Relaxed structures: Fm-3m Al(111) on C2/c SrGeO3(11-1)

24 cells of Al(111) on 2 of SrGeO3(11-1), with [01-1] along [112]; the film is strained by +0.6% and −1.3% in the plane and +0.5% along its normal. The learned potential PET-MAD placed the film on the substrate, for up to three pairs of terminations. DFT then relaxed up to 6 Å on each side of the interface, with the rest of the substrate held and the rest of the film rigid, and the same atoms of each slab alone.

The interface (Al144Ge48O144Sr48), relaxed in r2SCAN+rVV10:
384
Lattice="-0.072 11.3106 0 -14.4364 0 0 0 0 51.2" pbc="T T F"
O -11.567 4.908 6.67
O -4.349 4.908 6.67
Ge -11.066 6.245 7.572
Ge -3.848 6.245 7.572
O -11.311 7.944 7.643
O -4.093 7.944 7.643
O -9.257 6.267 7.816
O -2.039 6.267 7.816
Sr -12.667 3.466 8.261
Sr -5.449 3.466 8.261
Sr -9.023 8.775 8.308
Sr -1.805 8.775 8.308
O -13.949 9.882 8.449
O -6.731 9.882 8.449
O -7.538 4.215 8.874
O -0.319 4.215 8.874
Ge -8.294 5.708 9.191
Ge -1.076 5.708 9.191
O -11.847 5.783 9.202
O -4.629 5.783 9.202
O -13.638 1.536 9.401
O -6.42 1.536 9.401
Ge -14.146 11.194 9.507
Ge -6.927 11.194 9.507
O -8.739 11.287 9.714
O -1.521 11.287 9.714
O -7.645 7.201 9.772
O -0.426 7.201 9.772
Sr -12.601 8.195 9.909
Sr -5.383 8.195 9.909
Sr -8.897 2.571 10.216
Sr -1.678 2.571 10.216
O -11.393 3.413 10.538
O -4.174 3.413 10.538
O -10.337 9.139 10.457
O -3.119 9.139 10.457
O -9.332 5.192 10.575
O -2.114 5.192 10.575
Ge -11.121 5.123 10.682
Ge -3.902 5.123 10.682
Ge -9.707 10.613 11.082
Ge -2.489 10.613 11.082
O -13.383 10.696 11.073
O -6.165 10.696 11.073
O -10.36 0.721 11.698
O -3.142 0.721 11.698
O -11.469 6.285 11.877
O -4.251 6.285 11.877
Sr -12.515 1.748 12.029
Sr -5.297 1.748 12.029
Sr -8.978 7.373 12.114
Sr -1.76 7.373 12.114
O -7.813 2.699 12.308
O -0.595 2.699 12.308
O -8.653 10.082 12.431
O -1.435 10.082 12.431
O -13.713 8.382 12.616
O -6.495 8.382 12.616
Ge -14.072 10.048 12.607
Ge -6.853 10.048 12.607
Ge -7.515 3.972 13.422
Ge -0.296 3.972 13.422
O -7.876 5.648 13.435
O -0.657 5.648 13.435
O -12.938 3.942 13.599
O -5.719 3.942 13.599
O -13.763 11.299 13.752
O -6.544 11.299 13.752
Sr -8.998 0.942 14.011
Sr -1.78 0.942 14.011
Sr -12.609 6.62 13.956
Sr -5.391 6.62 13.956
O -10.111 7.639 14.261
O -2.893 7.639 14.261
O -11.179 1.981 14.402
O -3.961 1.981 14.402
Ge -11.891 3.43 14.976
O -8.261 3.382 14.954
Ge -4.673 3.43 14.976
O -1.043 3.382 14.954
Ge -10.476 8.881 15.383
Ge -3.258 8.881 15.383
O -10.158 10.564 15.407
O -2.939 10.564 15.407
O -12.272 8.802 15.539
O -5.053 8.802 15.539
O -11.249 4.915 15.568
O -4.031 4.915 15.568
Sr -12.57 0.177 15.933
Sr -5.352 0.177 15.933
Sr -8.997 5.832 15.933
Sr -1.779 5.832 15.933
O -12.941 2.862 16.327
O -5.723 2.862 16.327
O -13.963 6.75 16.299
O -6.745 6.75 16.299
O -7.837 1.1 16.46
O -0.619 1.1 16.46
Ge -7.518 2.783 16.484
Ge -0.3 2.783 16.484
Ge -13.322 8.234 16.89
Ge -6.104 8.234 16.89
O -9.733 8.282 16.913
O -2.515 8.282 16.913
O -14.033 9.684 17.465
O -6.815 9.684 17.465
O -7.883 4.026 17.606
O -0.665 4.026 17.606
Sr -12.604 5.045 17.911
Sr -5.386 5.045 17.911
Sr -8.996 10.722 17.856
Sr -1.778 10.722 17.856
O -11.45 0.365 18.115
O -4.232 0.365 18.115
O -12.275 7.722 18.268
O -5.057 7.722 18.268
O -10.119 6.017 18.432
O -2.9 6.017 18.432
Ge -10.48 7.692 18.444
Ge -3.261 7.692 18.444
Ge -11.134 1.639 19.228
Ge -3.916 1.639 19.228
O -11.495 3.315 19.241
O -4.277 3.315 19.241
O -9.339 1.609 19.405
O -2.12 1.609 19.405
O -10.164 8.966 19.558
O -2.946 8.966 19.558
Sr -9.01 4.287 19.762
Sr -1.792 4.287 19.762
Sr -12.689 9.92 19.817
Sr -5.471 9.92 19.817
O -13.73 5.306 20.066
O -6.512 5.306 20.066
O -7.653 10.958 20.208
O -0.434 10.958 20.208
O -11.881 1.05 20.76
O -4.663 1.05 20.76
Ge -8.292 1.098 20.782
Ge -1.074 1.098 20.782
Ge -14.096 6.548 21.188
Ge -6.878 6.548 21.188
O -13.777 8.232 21.213
O -6.559 8.232 21.213
O -8.673 6.47 21.345
O -1.455 6.47 21.345
O -7.651 2.582 21.374
O -0.432 2.582 21.374
Sr -12.617 3.499 21.739
Sr -5.398 3.499 21.739
Sr -9.043 9.155 21.739
Sr -1.825 9.155 21.739
O -9.342 0.529 22.133
O -2.124 0.529 22.133
O -10.364 4.417 22.105
O -3.146 4.417 22.105
Ge -11.137 0.45 22.29
Ge -3.919 0.45 22.29
O -11.528 10.078 22.266
O -4.31 10.078 22.266
O -13.352 5.949 22.719
Ge -9.723 5.901 22.696
O -6.134 5.949 22.719
Ge -2.505 5.901 22.696
O -10.434 7.351 23.271
O -3.216 7.351 23.271
O -11.503 1.693 23.412
O -4.285 1.693 23.412
Sr -9.005 2.712 23.717
Sr -1.787 2.712 23.717
Sr -12.616 8.389 23.662
Sr -5.398 8.389 23.662
O -7.923 9.343 23.921
O -0.705 9.343 23.921
O -8.676 5.389 24.073
O -1.458 5.389 24.073
O -13.738 3.684 24.238
O -6.52 3.684 24.238
Ge -14.099 5.359 24.25
Ge -6.881 5.359 24.25
O -7.901 0.967 25.032
Ge -7.611 10.604 25.036
O -0.705 0.933 25.065
Ge -0.392 10.575 25.072
O -13.036 10.564 25.302
O -5.82 10.557 25.251
O -13.793 6.626 25.378
O -6.567 6.631 25.368
Sr -12.649 1.942 25.569
Sr -5.418 1.946 25.56
Sr -1.908 7.539 25.72
Sr -9.128 7.568 25.679
O -2.869 3.046 25.834
O -10.078 3.041 25.879
O -11.291 8.608 26.094
O -4.081 8.602 26.093
O -8.389 10.004 26.534
O -1.135 9.92 26.572
Ge -12.02 10.04 26.702
Ge -4.799 10.061 26.652
O -12.291 4.126 27.088
O -5.069 4.101 27.076
Ge -10.495 4.201 27.07
Ge -3.278 4.166 27.056
O -4.117 0.244 27.248
O -10.198 5.893 27.245
O -11.344 0.214 27.347
O -2.987 5.855 27.297
Sr -1.811 1.085 27.503
Sr -9.039 1.161 27.477
Sr -12.761 6.777 27.538
Sr -5.528 6.801 27.508
O -14.046 2.083 27.81
O -6.839 2.102 27.814
O -13.05 9.391 28.029
O -5.848 9.482 27.993
O -7.981 7.82 28.091
Ge -7.663 9.504 28.112
O -0.813 7.771 28.223
Ge -0.428 9.44 28.178
Ge -13.428 3.581 28.386
Ge -6.184 3.583 28.399
O -2.627 3.319 28.507
O -9.865 3.407 28.561
O -14.204 5.057 28.724
O -6.916 5.079 28.748
O -8.01 10.819 29.13
O -0.716 10.808 29.148
Sr -12.869 0.441 29.603
Sr -5.673 0.416 29.569
Sr -1.697 5.982 29.642
Sr -8.816 6.155 29.564
O -5.192 2.938 29.735
O -12.426 2.964 29.725
Ge -3.452 2.89 30.027
Ge -10.739 3.323 30.119
O -3.148 1.193 30.302
O -10.49 4.897 30.805
O -10.195 1.879 30.869
O -2.866 4.154 31.037
Al -2.966 0.787 32.125
Al -10.164 2.029 32.7
Al -10.282 5.032 32.656
Al -2.985 3.741 32.834
Al -10.244 7.859 32.832
Al -5.44 7.883 32.846
Al -0.619 7.916 32.844
Al -12.68 9.302 32.824
Al -3.04 9.354 32.793
Al -7.728 0.749 32.943
Al -0.644 2.2 32.942
Al -7.82 3.613 32.947
Al -12.663 6.494 32.925
Al -7.847 6.46 32.926
Al -7.812 9.265 32.866
Al -10.229 10.599 32.929
Al -5.407 10.709 32.9
Al -0.677 10.725 32.856
Al -12.647 0.769 33.019
Al -5.354 2.24 32.969
Al -12.677 3.582 33.019
Al -5.452 5.088 32.963
Al -0.555 5.107 33.02
Al -3.022 6.588 32.982
Al -10.976 0.796 35.231
Al -6.162 0.798 35.236
Al -1.386 0.788 35.214
Al -8.608 2.194 35.224
Al -3.756 2.211 35.215
Al -10.985 3.613 35.191
Al -1.413 3.636 35.237
Al -8.642 5.04 35.22
Al -3.804 5.047 35.235
Al -11.021 6.435 35.195
Al -6.216 6.465 35.237
Al -13.441 7.878 35.209
Al -8.641 7.864 35.204
Al -3.831 7.899 35.234
Al -11.053 9.268 35.223
Al -6.229 9.284 35.214
Al -1.432 9.303 35.182
Al -13.462 10.678 35.232
Al -3.818 10.72 35.181
Al -13.429 2.212 35.28
Al -6.217 3.631 35.261
Al -13.423 5.049 35.279
Al -1.408 6.501 35.259
Al -8.638 10.669 35.251
Al -14.187 0.797 37.552
Al -9.375 0.797 37.552
Al -4.562 0.797 37.552
Al -11.79 2.211 37.552
Al -6.978 2.211 37.552
Al -2.165 2.211 37.552
Al -14.205 3.625 37.552
Al -9.393 3.625 37.552
Al -4.58 3.625 37.552
Al -11.808 5.038 37.552
Al -6.996 5.038 37.552
Al -2.183 5.038 37.552
Al -14.223 6.452 37.552
Al -9.411 6.452 37.552
Al -4.598 6.452 37.552
Al -11.826 7.866 37.552
Al -7.014 7.866 37.552
Al -2.201 7.866 37.552
Al -14.241 9.28 37.552
Al -9.429 9.28 37.552
Al -4.617 9.28 37.552
Al -11.844 10.694 37.552
Al -7.032 10.694 37.552
Al -2.22 10.694 37.552
Al -12.583 0.797 39.859
Al -7.771 0.797 39.859
Al -2.958 0.797 39.859
Al -10.186 2.211 39.859
Al -5.374 2.211 39.859
Al -0.561 2.211 39.859
Al -12.601 3.625 39.859
Al -7.789 3.625 39.859
Al -2.977 3.625 39.859
Al -10.204 5.038 39.859
Al -5.392 5.038 39.859
Al -0.579 5.038 39.859
Al -12.619 6.452 39.859
Al -7.807 6.452 39.859
Al -2.994 6.452 39.859
Al -10.222 7.866 39.859
Al -5.41 7.866 39.859
Al -0.597 7.866 39.859
Al -12.637 9.28 39.859
Al -7.825 9.28 39.859
Al -3.012 9.28 39.859
Al -10.24 10.694 39.859
Al -5.428 10.694 39.859
Al -0.615 10.694 39.859
Al -10.962 0.789 42.161
Al -6.15 0.789 42.161
Al -1.337 0.789 42.161
Al -13.377 2.203 42.161
Al -8.565 2.203 42.161
Al -3.753 2.203 42.161
Al -10.98 3.616 42.161
Al -6.168 3.616 42.161
Al -1.355 3.616 42.161
Al -13.395 5.03 42.161
Al -8.583 5.03 42.161
Al -3.771 5.03 42.161
Al -10.998 6.444 42.161
Al -6.186 6.444 42.161
Al -1.373 6.444 42.161
Al -13.413 7.858 42.161
Al -8.601 7.858 42.161
Al -3.789 7.858 42.161
Al -11.016 9.272 42.161
Al -6.204 9.272 42.161
Al -1.391 9.272 42.161
Al -13.431 10.686 42.161
Al -8.619 10.686 42.161
Al -3.807 10.686 42.161
Al -14.161 0.78 44.485
Al -9.348 0.78 44.485
Al -4.536 0.78 44.485
Al -11.763 2.193 44.485
Al -6.951 2.193 44.485
Al -2.139 2.193 44.485
Al -14.178 3.607 44.485
Al -9.366 3.607 44.485
Al -4.554 3.607 44.485
Al -11.781 5.021 44.485
Al -6.969 5.021 44.485
Al -2.157 5.021 44.485
Al -14.197 6.435 44.485
Al -9.384 6.435 44.485
Al -4.572 6.435 44.485
Al -11.8 7.849 44.485
Al -6.987 7.849 44.485
Al -2.175 7.849 44.485
Al -14.214 9.263 44.485
Al -9.402 9.263 44.485
Al -4.59 9.263 44.485
Al -11.817 10.676 44.485
Al -7.005 10.676 44.485
Al -2.193 10.676 44.485

The strained slab of Fm-3m Al(111) alone (Al144), relaxed in r2SCAN+rVV10:
144
Lattice="-0.072 11.3106 0 -14.4364 0 0 0 0 25.6" pbc="T T F"
Al -12.608 0.801 7.021
Al -7.796 0.801 7.021
Al -2.983 0.801 7.021
Al -10.211 2.215 7.021
Al -5.399 2.215 7.021
Al -0.586 2.215 7.021
Al -12.626 3.628 7.021
Al -7.814 3.628 7.021
Al -3.001 3.628 7.021
Al -10.229 5.042 7.021
Al -5.417 5.042 7.021
Al -0.604 5.042 7.021
Al -12.644 6.456 7.021
Al -7.832 6.456 7.021
Al -3.019 6.456 7.021
Al -10.247 7.87 7.021
Al -5.435 7.87 7.021
Al -0.622 7.87 7.021
Al -12.662 9.284 7.021
Al -7.85 9.284 7.021
Al -3.038 9.284 7.021
Al -10.265 10.698 7.021
Al -5.453 10.698 7.021
Al -0.64 10.698 7.021
Al -10.993 0.794 9.344
Al -6.18 0.794 9.344
Al -1.368 0.794 9.344
Al -13.408 2.208 9.344
Al -8.595 2.208 9.344
Al -3.783 2.208 9.344
Al -11.011 3.622 9.344
Al -6.199 3.622 9.344
Al -1.386 3.622 9.344
Al -13.426 5.036 9.344
Al -8.614 5.036 9.344
Al -3.801 5.036 9.344
Al -11.029 6.45 9.344
Al -6.216 6.45 9.344
Al -1.404 6.45 9.344
Al -13.444 7.864 9.344
Al -8.631 7.864 9.344
Al -3.819 7.864 9.344
Al -11.047 9.277 9.344
Al -6.234 9.277 9.344
Al -1.422 9.277 9.344
Al -13.462 10.691 9.344
Al -8.649 10.691 9.344
Al -3.837 10.691 9.344
Al -14.19 0.791 11.646
Al -9.378 0.791 11.646
Al -4.566 0.791 11.646
Al -11.793 2.205 11.646
Al -6.981 2.205 11.646
Al -2.169 2.205 11.646
Al -14.208 3.619 11.646
Al -9.396 3.619 11.646
Al -4.584 3.619 11.646
Al -11.811 5.033 11.646
Al -6.999 5.033 11.646
Al -2.187 5.033 11.646
Al -14.226 6.447 11.646
Al -9.414 6.447 11.646
Al -4.602 6.447 11.646
Al -11.829 7.86 11.646
Al -7.017 7.86 11.646
Al -2.205 7.86 11.646
Al -14.244 9.274 11.646
Al -9.432 9.274 11.646
Al -4.62 9.274 11.646
Al -11.847 10.688 11.646
Al -7.035 10.688 11.646
Al -2.223 10.688 11.646
Al -12.586 0.791 13.953
Al -7.774 0.791 13.953
Al -2.962 0.791 13.953
Al -10.189 2.205 13.953
Al -5.377 2.205 13.953
Al -0.565 2.205 13.953
Al -12.604 3.619 13.953
Al -7.792 3.619 13.953
Al -2.98 3.619 13.953
Al -10.207 5.033 13.953
Al -5.395 5.033 13.953
Al -0.583 5.033 13.953
Al -12.622 6.447 13.953
Al -7.81 6.447 13.953
Al -2.998 6.447 13.953
Al -10.225 7.86 13.953
Al -5.413 7.86 13.953
Al -0.601 7.86 13.953
Al -12.64 9.274 13.953
Al -7.828 9.274 13.953
Al -3.016 9.274 13.953
Al -10.243 10.688 13.953
Al -5.431 10.688 13.953
Al -0.619 10.688 13.953
Al -10.965 0.783 16.256
Al -6.153 0.783 16.256
Al -1.341 0.783 16.256
Al -13.38 2.197 16.256
Al -8.568 2.197 16.256
Al -3.756 2.197 16.256
Al -10.983 3.611 16.256
Al -6.171 3.611 16.256
Al -1.359 3.611 16.256
Al -13.398 5.024 16.256
Al -8.586 5.024 16.256
Al -3.774 5.024 16.256
Al -11.001 6.438 16.256
Al -6.189 6.438 16.256
Al -1.377 6.438 16.256
Al -13.416 7.852 16.256
Al -8.604 7.852 16.256
Al -3.792 7.852 16.256
Al -11.019 9.266 16.256
Al -6.207 9.266 16.256
Al -1.395 9.266 16.256
Al -13.434 10.68 16.256
Al -8.622 10.68 16.256
Al -3.81 10.68 16.256
Al -14.164 0.774 18.579
Al -9.352 0.774 18.579
Al -4.54 0.774 18.579
Al -11.767 2.188 18.579
Al -6.955 2.188 18.579
Al -2.143 2.188 18.579
Al -14.182 3.602 18.579
Al -9.37 3.602 18.579
Al -4.558 3.602 18.579
Al -11.785 5.015 18.579
Al -6.973 5.015 18.579
Al -2.161 5.015 18.579
Al -14.2 6.429 18.579
Al -9.388 6.429 18.579
Al -4.576 6.429 18.579
Al -11.803 7.843 18.579
Al -6.991 7.843 18.579
Al -2.179 7.843 18.579
Al -14.218 9.257 18.579
Al -9.406 9.257 18.579
Al -4.594 9.257 18.579
Al -11.821 10.671 18.579
Al -7.009 10.671 18.579
Al -2.197 10.671 18.579
